Relaxed surfaces of Sr6HfZr2Ge2SiO18 (P-3)

Miller indices refer to the conventional cell with roughly a = 5.6 Å, c = 13.6 Å. A slab's termination, or an adsorbate's site, needn't be the most stable one. Unless it was free, the lattice is the bulk crystal's, which may come from another functional.

A (10-11) slab (6 Ge, 3 Hf, 54 O, 3 Si, 18 Sr and 6 Zr atoms), relaxed in r2SCAN with the first 35 atoms held:
90
Lattice="5.5601 0 0 2.7801 14.4331 0 0 0 29.056" pbc="T T F"
Ge 5.56 13.903 12.01
O 2.854 5.29 12.239
O 6.951 12.653 12.277
Sr 5.56 5.343 12.385
O 4.285 12.586 12.466
Hf 2.78 11.22 12.763
Sr 2.78 2.664 13.14
O 6.835 9.854 13.059
O 4.169 9.787 13.248
O 5.486 2.717 13.286
Ge 5.56 8.537 13.516
O 6.944 7.273 13.786
O 5.666 14.429 13.826
Sr 5.56 0.019 13.906
O 4.282 7.212 13.959
Zr 2.78 5.818 14.256
O 1.249 4.448 14.618
O 4.237 4.405 14.739
O 2.665 11.783 14.734
Sr 5.56 11.774 14.661
Si 5.56 3.2 15.032
O 1.323 1.995 15.325
O 5.676 9.05 15.33
O 4.311 1.952 15.446
Sr 2.78 9.06 15.403
Zr 2.78 0.583 15.809
O 4.059 13.622 16.105
O 2.674 6.405 16.238
Sr 5.56 6.382 16.158
O 6.956 13.561 16.278
Ge 2.78 12.297 16.549
O 5.634 3.684 16.779
O 4.171 11.046 16.817
Sr 2.78 3.737 16.925
O 7.065 10.98 17.005
O 5.738 14.296 7.539
O 5.686 6.523 7.819
Sr 2.741 6.667 8.021
O 3.922 11.41 8.297
Hf 5.511 12.595 8.297
O 2.729 4.303 8.778
Sr 5.6 4.262 8.783
O 7.023 11.446 8.763
O 4.07 8.846 9.084
Ge 2.805 10.189 9.075
Sr 2.778 1.669 9.183
O 7.098 8.862 9.245
O 5.683 1.641 9.289
Zr 5.552 7.462 9.553
O 4.061 6.071 10.119
O 5.35 13.271 10.143
O 1.491 6.071 10.221
Sr 2.744 13.487 10.156
Si 2.788 4.783 10.489
O 4.1 3.594 10.834
O 2.971 10.657 10.805
O 1.503 3.585 10.936
Sr 5.576 10.577 10.93
Zr 5.564 2.176 11.218
O 4.034 0.732 11.482
Sr 2.786 7.897 11.613
O 1.383 0.682 11.728
O 5.468 8.083 11.652
Hf 5.55 9.587 17.285
O 4.051 8.255 17.602
Sr 5.56 1.182 17.674
O 2.702 1.13 17.763
O 6.938 8.205 17.825
Ge 2.785 6.911 18.102
O 4.139 5.594 18.306
Sr 5.579 12.845 18.413
O 2.903 12.869 18.407
O 1.503 5.568 18.469
Zr 5.579 4.217 18.981
O 5.354 10.262 19.228
O 3.999 2.802 19.275
Sr 2.751 9.988 19.285
Si 2.78 1.536 19.388
O 1.571 2.805 19.397
O 4.064 0.381 19.837
O 1.557 0.371 19.935
O 2.89 7.415 19.897
Sr 5.561 7.503 20.1
Zr 2.81 13.482 20.267
Sr 2.85 4.949 20.545
O 6.917 11.984 20.618
O 5.432 5.097 20.734
Ge 5.537 10.914 20.929
O 4.119 11.971 20.913
O 5.746 9.45 21.749

A (10-10) slab (6 Ge, 3 Hf, 54 O, 3 Si, 18 Sr and 6 Zr atoms), relaxed in r2SCAN:
90
Lattice="5.5601 0 0 0 13.6062 0 0 0 29.7302" pbc="T T F"
O 0.096 10.126 7.149
O 0.042 3.278 7.342
Sr 5.477 12.248 8.194
Sr 0.18 5.442 8.43
Ge 5.538 2.202 8.635
Zr 0.007 8.91 8.564
O 2.998 12.141 8.559
O 2.64 5.559 8.779
O 1.123 0.904 8.971
O 4.032 1.412 9.116
O 4.107 7.703 9.209
O 1.547 7.888 9.3
Hf 2.762 13.545 9.878
Si 2.798 6.728 9.994
O 5.438 10.314 9.978
O 0.205 3.331 10.052
Sr 2.822 3.511 10.147
Sr 2.763 10.203 10.126
O 4.084 5.703 10.862
O 1.404 12.35 10.896
O 1.443 5.862 10.957
O 4.306 12.617 10.97
O 2.9 7.865 11.49
O 2.621 1.248 11.638
Ge 5.554 11.38 11.637
Sr 0.005 1.111 11.707
Zr 0.026 4.614 11.745
Sr 5.542 7.885 11.688
O 1.239 10.102 12.298
O 4.154 10.328 12.362
O 4.177 3.289 12.489
O 1.523 3.498 12.61
Ge 2.783 2.254 13.243
Zr 2.763 9.02 13.225
O 0.131 12.356 13.243
Sr 2.781 12.495 13.202
Sr 2.799 5.681 13.285
O 5.453 5.748 13.45
O 4.063 1.051 13.932
O 1.393 1.251 14.036
O 1.327 7.758 14.056
O 4.301 7.917 14.122
Sr 5.545 10.199 14.828
Hf 0 0 14.865
O 2.916 3.318 14.865
Sr 0.015 3.407 14.902
Si 0 6.803 14.865
O 2.644 10.289 14.865
O 1.259 5.689 15.608
O 4.233 5.849 15.674
O 4.167 12.356 15.694
O 1.497 12.555 15.798
O 0.107 7.858 16.28
Sr 2.761 7.925 16.445
Sr 2.779 1.111 16.528
O 5.429 1.25 16.488
Zr 2.797 4.586 16.505
Ge 2.777 11.352 16.487
O 4.038 10.108 17.12
O 1.383 10.317 17.241
O 1.406 3.278 17.368
O 4.321 3.504 17.432
Sr 0.019 5.721 18.042
Zr 5.535 8.992 17.985
Sr 5.556 12.495 18.023
Ge 0.006 2.227 18.093
O 2.94 12.358 18.093
O 2.66 5.742 18.24
O 1.255 0.989 18.76
O 4.156 1.256 18.834
O 4.117 7.744 18.773
O 1.476 7.903 18.868
Sr 2.797 3.404 19.604
Sr 2.738 10.096 19.583
Si 2.762 6.878 19.737
O 5.355 10.276 19.678
O 0.122 3.292 19.753
Hf 2.798 0.062 19.852
O 4.013 5.719 20.43
O 1.454 5.903 20.521
O 1.528 12.194 20.614
O 4.437 12.703 20.759
O 2.92 8.047 20.951
Ge 0.022 11.405 21.095
O 2.562 1.465 21.171
Zr 5.554 4.696 21.166
Sr 5.381 8.164 21.3
Sr 0.083 1.358 21.536
O 5.518 10.328 22.388
O 5.464 3.48 22.581

A (10-11) slab (6 Ge, 3 Hf, 54 O, 3 Si, 18 Sr and 6 Zr atoms), relaxed in r2SCAN with the first 34 atoms held:
90
Lattice="5.5601 0 0 2.7801 14.4331 0 0 0 28.9375" pbc="T T F"
O 2.854 5.29 12.013
O 6.951 12.653 12.051
Sr 5.56 5.343 12.159
O 4.285 12.586 12.239
Hf 2.78 11.22 12.536
O 6.835 9.854 12.833
Sr 2.78 2.664 12.913
O 4.169 9.787 13.021
O 5.486 2.717 13.059
Ge 5.56 8.537 13.289
O 6.944 7.273 13.56
O 5.666 14.429 13.6
Sr 5.56 0.019 13.68
O 4.282 7.212 13.732
Zr 2.78 5.818 14.029
O 1.249 4.448 14.392
Sr 5.56 11.774 14.435
O 4.237 4.405 14.513
O 2.665 11.783 14.508
Si 5.56 3.2 14.806
O 1.323 1.995 15.099
O 5.676 9.05 15.104
O 4.311 1.952 15.22
Sr 2.78 9.06 15.177
Zr 2.78 0.583 15.582
Sr 5.56 6.382 15.932
O 4.059 13.622 15.879
O 2.674 6.405 16.012
O 6.956 13.561 16.052
Ge 2.78 12.297 16.322
O 5.634 3.684 16.552
O 4.171 11.046 16.59
Sr 2.78 3.737 16.698
O 7.065 10.98 16.779
O 5.735 14.27 7.296
O 3.911 11.367 8.028
Hf 5.494 12.568 8.041
O 7.017 11.442 8.517
O 2.696 4.121 8.603
Sr 5.653 4.171 8.591
Sr 2.789 1.639 8.944
Ge 2.804 10.181 8.873
O 5.672 1.697 9.054
O 4.144 8.914 9.058
O 7.065 8.909 9.17
Zr 5.55 7.509 9.533
O 4.138 6.033 9.814
O 1.431 6.04 9.911
O 5.325 13.238 9.901
Sr 2.719 13.465 9.922
Si 2.792 4.748 10.183
O 4.112 3.596 10.645
O 2.966 10.753 10.574
Sr 5.575 10.653 10.685
O 1.481 3.585 10.764
Zr 5.555 2.171 11.009
O 4.012 0.721 11.243
Sr 2.78 7.857 11.307
O 5.47 8.033 11.432
O 1.359 0.664 11.5
Ge 5.533 13.901 11.783
Hf 5.543 9.597 17.056
O 4.021 8.277 17.338
Sr 5.562 1.131 17.446
O 6.91 8.187 17.602
O 2.721 1.004 17.655
Ge 2.784 6.944 17.89
O 4.173 5.673 18.094
O 2.914 12.829 18.173
Sr 5.587 12.908 18.186
O 1.527 5.592 18.264
Zr 5.571 4.259 18.566
O 4.065 2.815 18.85
O 1.443 2.773 18.96
O 5.332 10.18 19.016
Sr 2.744 9.944 19.052
Si 2.776 1.609 19.442
O 4.163 0.365 19.745
O 2.91 7.449 19.671
O 1.468 0.341 19.852
Sr 5.553 7.444 19.891
Zr 2.81 13.345 20.052
Sr 2.812 4.708 20.331
O 6.882 11.909 20.386
O 5.478 4.731 20.567
Ge 5.526 10.816 20.704
O 4.095 11.846 20.731
Sr 5.499 2.243 21.011
O 2.864 2.3 21.005
O 5.774 9.358 21.528

A (10-12) slab (6 Ge, 3 Hf, 54 O, 3 Si, 18 Sr and 6 Zr atoms), relaxed in r2SCAN with the first 30 atoms held:
90
Lattice="5.5601 0 0 0 16.6695 0 0 0 25.4689" pbc="T T F"
O 1.384 4.247 11.63
O 1.275 6.929 11.634
O 1.391 9.835 11.643
O 1.249 1.303 11.662
Zr 2.78 2.719 11.686
Ge 0 5.537 11.714
Hf 2.78 8.324 11.72
Ge 0 11.111 11.726
O 1.278 12.507 11.66
O 1.323 15.419 11.674
Si 0 16.659 11.72
O 4.237 1.228 11.766
O 4.282 4.141 11.78
O 4.169 6.813 11.797
O 4.285 9.719 11.807
O 4.176 12.401 11.81
Zr 2.78 13.929 11.754
O 4.311 15.345 11.779
O 0.074 16.648 13.532
O 0.116 5.537 13.6
O 0.106 11.122 13.617
Sr 0 2.744 13.67
Sr 2.78 5.526 13.673
Sr 0 8.34 13.698
Sr 2.78 11.122 13.701
Sr 0 13.876 13.683
Sr 2.78 16.66 13.687
O 2.674 2.744 13.753
O 2.665 8.329 13.771
O 2.706 13.887 13.839
O 4.102 6.976 7.701
O 4.094 9.645 7.708
O 4.098 12.581 7.721
O 4.1 15.241 7.749
Zr 5.539 0.054 7.819
O 1.519 1.508 7.845
O 4.049 1.511 7.789
O 1.506 4.009 7.839
O 4.029 4.012 7.757
Zr 5.531 5.474 7.758
O 1.457 6.975 7.807
O 1.445 9.639 7.824
Hf 5.533 11.112 7.79
O 1.453 12.568 7.829
O 1.454 15.224 7.825
Ge 2.787 8.314 7.89
Ge 2.786 13.9 7.908
Si 2.783 2.76 7.992
Sr 2.761 5.542 9.628
Sr 0.004 8.302 9.612
Sr 0.003 2.769 9.678
O 2.847 2.754 9.669
O 5.468 5.517 9.743
O 2.884 8.312 9.695
Sr 2.761 11.119 9.652
Sr 0.005 13.913 9.654
O 2.865 13.903 9.715
Sr 2.769 16.653 9.651
O 5.501 0.003 9.827
O 5.461 11.111 9.76
O 4.16 1.457 15.584
O 4.055 4.142 15.585
O 4.168 7.043 15.582
O 4.06 9.723 15.623
O 4.094 12.636 15.598
O 4.033 15.194 15.582
Zr 0.005 16.604 15.64
O 1.491 1.359 15.714
Ge 2.772 2.748 15.704
O 1.384 4.029 15.73
Hf 0.003 5.535 15.681
O 1.493 6.936 15.736
Ge 2.774 8.326 15.725
Zr 0.004 11.15 15.703
O 1.525 12.57 15.699
Si 2.774 13.881 15.684
O 1.456 15.124 15.677
O 1.392 9.623 15.766
Sr 2.809 16.591 17.443
Sr 5.505 2.721 17.457
Sr 2.818 5.524 17.478
Sr 5.502 8.298 17.477
Sr 2.812 11.165 17.469
O 2.847 13.899 17.462
Sr 5.51 13.893 17.46
O 2.876 2.749 17.58
O 2.885 8.302 17.6
O 5.436 5.549 17.72
O 5.454 11.215 17.746
O 5.46 16.591 17.697

A (10-13) slab (8 Ge, 4 Hf, 72 O, 4 Si, 24 Sr and 8 Zr atoms), relaxed in r2SCAN with the first 44 atoms held:
120
Lattice="5.5601 0 0 2.7801 19.8445 0 0 0 28.5223" pbc="T T F"
O 4.059 13.441 12.049
Sr 2.78 3.473 12.085
O 5.454 3.457 12.167
O 6.956 13.307 12.175
Zr 5.56 14.816 12.422
O 2.896 6.225 12.57
Sr 5.56 6.2 12.639
O 4.103 16.293 12.639
O 7.091 16.199 12.727
Si 2.78 17.499 12.93
O 4.029 18.798 13.132
Sr 2.78 8.953 13.221
O 7.017 18.704 13.22
O 5.445 8.928 13.29
Zr 2.78 0.337 13.437
O 1.384 1.845 13.685
O 2.886 11.696 13.693
O 4.282 1.712 13.811
Sr 5.56 11.679 13.774
Ge 5.56 3.093 14.023
O 1.275 4.473 14.219
Sr 2.78 14.382 14.303
O 4.169 4.328 14.357
O 5.486 14.363 14.457
Hf 2.78 5.824 14.581
O 2.854 17.129 14.704
O 1.391 7.32 14.804
O 4.285 7.174 14.942
Sr 5.56 17.11 14.858
Ge 5.56 8.554 15.138
O 6.839 9.936 15.35
Sr 2.78 19.813 15.387
O 4.176 9.802 15.476
O 5.454 19.796 15.468
Zr 2.78 11.311 15.724
Sr 2.78 2.695 15.94
O 5.676 2.72 15.871
O 6.883 12.788 15.941
O 4.311 12.694 16.029
Si 5.56 13.993 16.231
O 6.809 15.292 16.434
Sr 5.56 5.448 16.522
O 4.237 15.199 16.522
O 2.665 5.423 16.591
O 2.912 11.342 7.366
Sr 5.641 1.629 7.91
O 2.71 1.705 7.906
O 6.739 14.323 7.927
Hf 2.731 13.093 8.011
O 5.655 4.144 8.12
Sr 2.77 4.179 8.389
O 4.285 14.216 8.38
Ge 5.588 15.536 8.666
O 2.663 7.021 8.827
O 6.903 16.829 8.787
Sr 5.616 6.996 8.93
O 4.26 16.79 8.858
Sr 2.758 9.656 9.112
O 5.691 9.668 9.248
Zr 2.781 18.233 9.16
O 4.23 19.702 9.319
O 6.95 19.748 9.251
Si 2.794 1.15 9.522
O 4.073 2.411 9.914
O 2.569 12.568 9.916
O 1.468 2.361 10.006
Sr 5.526 12.398 9.971
Zr 5.564 3.859 10.143
O 4.163 5.358 10.36
O 5.729 15.101 10.41
O 1.5 5.235 10.487
Sr 2.797 15.211 10.526
Ge 2.78 6.638 10.658
O 4.06 7.983 10.931
Sr 5.565 17.991 10.929
O 1.367 7.83 11.085
O 2.723 17.85 11.112
Hf 5.553 9.339 11.208
O 2.852 0.668 11.343
O 4.128 10.87 11.429
Sr 5.562 0.818 11.549
O 7.026 10.745 11.616
Ge 2.759 12.055 11.84
Zr 2.778 16.705 16.717
O 6.942 18.158 16.977
O 5.665 8.217 17.054
O 4.28 18.019 17.102
Sr 2.799 8.05 17.151
Ge 5.558 19.414 17.393
O 4.034 0.963 17.513
Sr 5.562 10.878 17.61
O 1.379 0.797 17.662
O 2.708 10.944 17.695
Hf 5.555 2.273 17.887
O 4.165 3.797 18.054
Sr 2.796 13.613 18.135
O 5.638 13.585 18.065
O 1.455 3.693 18.196
Ge 2.776 5.037 18.577
O 2.644 16.233 18.739
Sr 5.558 16.452 18.741
O 4.157 6.415 18.753
O 1.356 6.339 18.871
Zr 5.58 7.915 18.998
O 4.049 9.34 19.215
O 5.674 19.01 19.197
O 1.541 9.314 19.305
Si 2.779 10.565 19.321
Sr 2.745 19.047 19.435
Sr 2.799 1.95 19.673
O 4.045 11.766 19.73
O 7.09 11.754 19.801
O 5.442 1.923 19.901
Zr 5.581 13.117 20.001
Sr 5.492 4.501 20.162
O 2.899 4.41 20.286
O 4.168 14.652 20.302
O 6.926 14.645 20.487
Ge 2.768 15.725 20.489
O 2.877 17.245 21.219

A (10-11) slab (12 Ge, 6 Hf, 108 O, 6 Si, 36 Sr and 12 Zr atoms), relaxed in r2SCAN:
180
Lattice="11.1203 0 0 2.7801 14.4331 0 0 0 29.018" pbc="T T F"
O 1.309 4.971 7.48
O 11.322 11.944 8.016
O 7.187 5.127 8.148
Si 11.283 5.809 8.093
O 5.675 11.956 8.065
Sr 2.76 12.113 8.239
Sr 8.232 12.086 8.226
O 3.906 5.198 8.298
O 9.843 5.242 8.252
Zr 2.81 3.68 8.541
Zr 8.28 3.651 8.568
O 6.873 2.254 8.806
O 1.311 2.27 8.888
O 11.549 7.118 8.945
O 2.784 9.687 8.895
O 8.184 9.658 8.866
O 9.857 2.325 8.955
O 4.284 2.372 8.976
Sr 5.568 9.689 9.029
Sr 11.212 9.721 8.981
O 3.977 14.118 9.335
O 9.527 14.103 9.254
Ge 5.574 1.108 9.368
Ge 11.135 1.107 9.373
Sr 8.107 7.028 9.428
Sr 3.038 7.115 9.474
O 5.616 7.222 9.529
O 12.605 14.22 9.525
O 7.033 14.253 9.499
Hf 11.095 12.887 9.737
Hf 5.542 12.895 9.801
Sr 5.56 4.531 9.96
O 9.703 11.407 10.293
O 4.128 11.468 10.41
O 8.309 4.121 10.525
O 2.551 4.199 10.489
O 7.027 11.52 10.495
O 12.563 11.488 10.46
Sr 11.075 4.03 10.596
Ge 8.351 10.13 10.676
Ge 2.785 10.156 10.718
O 9.689 8.749 10.886
O 5.735 1.455 11.118
Sr 2.793 1.596 11.139
O 4.094 8.878 11.136
O 12.537 8.855 11.084
O 11.213 1.498 11.155
Sr 8.361 1.562 11.155
O 7.014 8.926 11.239
Zr 5.563 7.446 11.491
Zr 11.123 7.43 11.509
O 9.67 5.947 11.666
O 4.043 5.986 11.752
O 7.086 6.029 11.819
O 1.47 6.014 11.877
Sr 2.767 13.312 11.85
Sr 8.331 13.324 11.852
O 5.45 13.509 11.876
O 10.986 13.479 11.856
Si 2.775 4.789 12.212
Si 8.334 4.788 12.197
O 4.037 3.536 12.514
O 8.549 10.598 12.537
O 9.638 3.534 12.615
O 2.802 10.628 12.572
Sr 5.539 10.73 12.581
Sr 11.146 10.758 12.553
O 1.457 3.58 12.712
O 7.063 3.615 12.702
Zr 5.564 2.216 13.033
Zr 11.127 2.132 13.154
Sr 8.322 8.054 13.324
O 9.665 0.727 13.39
O 4.136 0.76 13.35
Sr 2.796 8.014 13.372
O 10.998 8.011 13.386
O 1.462 0.792 13.53
O 7.032 0.826 13.542
O 5.444 8.037 13.492
Ge 5.573 13.897 13.719
Ge 11.102 13.897 13.704
O 8.458 5.38 13.881
O 2.872 5.293 13.952
O 6.901 12.568 13.97
O 12.42 12.594 14.011
Sr 11.142 5.332 14.14
Sr 5.528 5.355 14.097
O 4.216 12.625 14.141
O 9.781 12.666 14.157
Hf 2.763 11.228 14.526
Hf 8.358 11.212 14.492
Sr 2.812 2.652 14.921
Sr 8.319 2.675 14.878
O 6.904 9.816 14.877
O 12.46 9.774 14.861
O 9.82 9.846 15.007
O 4.219 9.873 15.048
O 11.003 2.628 15.137
O 5.468 2.714 15.066
Ge 5.547 8.543 15.299
Ge 11.139 8.543 15.314
O 6.878 7.215 15.488
O 12.429 7.181 15.476
O 5.677 14.404 15.526
O 9.795 7.28 15.628
Sr 8.324 14.427 15.646
O 11.243 14.43 15.632
O 4.204 7.247 15.668
Sr 2.798 14.386 15.694
Zr 8.334 5.876 15.864
Zr 2.776 5.791 15.985
O 1.277 4.393 16.316
O 6.883 4.427 16.306
O 9.822 4.474 16.403
Sr 5.581 11.711 16.437
O 8.318 11.812 16.446
O 4.303 4.472 16.504
Sr 11.095 11.682 16.465
O 2.572 11.843 16.481
Si 5.565 3.218 16.806
Si 11.126 3.219 16.821
O 6.871 1.993 17.141
O 5.671 8.931 17.142
O 1.254 1.978 17.199
O 11.255 8.961 17.162
Sr 2.79 9.116 17.166
Sr 8.353 9.128 17.168
O 4.297 2.021 17.266
O 9.791 2.06 17.352
Zr 2.777 0.561 17.527
Zr 8.338 0.577 17.509
O 4.106 13.514 17.779
Sr 5.547 6.412 17.879
Sr 11.1 6.446 17.863
O 8.248 6.509 17.863
O 2.605 6.552 17.9
O 7.026 13.562 17.882
O 9.704 13.586 17.934
O 12.552 13.691 18.132
Ge 2.77 12.31 18.342
Ge 8.336 12.285 18.3
Sr 8.385 3.978 18.422
O 5.79 3.808 18.529
O 11.152 3.886 18.493
O 4.094 10.921 18.523
O 6.992 10.972 18.608
O 9.678 10.952 18.558
O 12.538 11.033 18.725
Sr 2.78 3.476 19.058
Hf 5.578 9.546 19.217
Hf 11.145 9.554 19.281
O 2.725 0.785 19.489
Sr 5.302 0.892 19.544
O 4.087 8.187 19.519
O 9.636 8.221 19.493
Sr 0.233 0.979 19.59
Ge 8.326 6.901 19.645
Ge 2.766 6.899 19.65
O 7.144 8.322 19.683
O 12.714 8.337 19.764
O 4.056 5.636 20.042
Sr 11.028 12.72 20.037
Sr 5.552 12.751 19.989
O 7.912 0.889 20.073
O 7.029 5.737 20.13
O 9.604 5.682 20.063
O 8.337 12.754 20.123
O 1.467 5.753 20.212
O 2.937 12.783 20.152
Zr 5.531 4.328 20.477
Zr 11.181 4.357 20.45
O 4.434 2.809 20.72
O 9.618 2.765 20.766
Sr 8.361 10.327 20.779
Sr 2.889 10.354 20.792
Si 8.178 2.198 20.925
O 1.154 2.88 20.87
O 5.445 10.484 20.953
O 10.919 10.497 21.002
O 7.031 3.036 21.538
